Relaxed surfaces of Ba8Pd2Au3 (C2/m)

Miller indices refer to the conventional cell with roughly a = 16.4 Å, b = 9.5 Å, c = 8.1 Å, beta = 109.7°. A slab's termination, or an adsorbate's site, needn't be the most stable one. Unless it was free, the lattice is the bulk crystal's, which may come from another functional.

A (11-2) slab (9 Au, 24 Ba and 6 Pd atoms, net moment 0.3 μB), relaxed in r2SCAN+rVV10 with the first 21 atoms held:
39
Lattice="9.276 0 0 -2.2895 16.5119 0 0 0 29.7721" pbc="T T F"
Ba 4.64 2.422 12.267
Ba 0.011 2.523 12.284
Ba 0.015 9.031 13.284
Ba 4.662 9.132 13.3
Au 0.022 12.248 13.69
Pd 4.666 12.275 13.751
Ba 0.12 15.459 13.999
Ba 4.597 15.459 14.033
Au 6.965 2.199 14.602
Ba 2.244 5.45 15.204
Ba 7.042 5.45 15.17
Pd 6.974 8.634 15.452
Au 2.342 8.661 15.513
Ba 6.977 11.778 15.903
Ba 2.349 11.879 15.919
Ba 4.642 1.874 16.919
Ba 0.013 1.975 16.936
Au 4.649 5.092 17.326
Pd 0.017 5.119 17.386
Ba 4.747 8.303 17.634
Ba -0.052 8.302 17.668
Ba 0.123 5.186 9.346
Ba 4.556 5.303 9.523
Ba 6.921 0.061 9.694
Ba 2.365 0.301 9.671
Au 6.959 3.298 10.207
Pd 2.336 3.496 10.5
Ba 2.418 12.784 11.538
Ba 6.902 12.718 11.575
Pd 2.338 15.895 11.722
Au 7.011 15.903 11.769
Au -0.012 11.662 18.197
Ba -0.387 14.892 18.632
Pd 2.369 1.381 18.996
Au 6.988 1.341 19.111
Ba 2.341 4.524 19.491
Ba 6.961 4.547 19.51
Ba 4.528 1.108 21.077
Au 4.645 4.15 21.734

A (100) slab (6 Au, 16 Ba and 4 Pd atoms, net moment 1.2 μB), relaxed in r2SCAN+rVV10:
26
Lattice="7.9396 0 0 0 9.2651 0 0 0 30.8869" pbc="T T F"
Pd 7.522 0 8.266
Ba 2.25 0 9.55
Ba 6.509 2.237 9.874
Ba 2.559 4.633 9.861
Ba 6.509 7.028 9.874
Au 1.267 2.291 11.611
Au 1.267 6.974 11.611
Au 5.199 4.633 11.678
Ba 0.017 4.633 13.49
Ba 0.169 0 13.624
Ba 3.822 2.336 13.599
Ba 3.822 6.929 13.599
Pd 2.559 4.633 15.412
Pd 2.68 0 15.475
Ba 1.417 2.297 17.288
Ba 5.07 4.633 17.263
Ba 1.417 6.968 17.288
Ba 5.222 0 17.397
Au 0.04 0 19.209
Au 3.972 2.341 19.276
Au 3.972 6.924 19.276
Ba 2.68 0 21.026
Ba 6.669 2.395 21.013
Ba 6.669 6.87 21.013
Ba 2.989 4.633 21.337
Pd 5.657 4.633 22.621
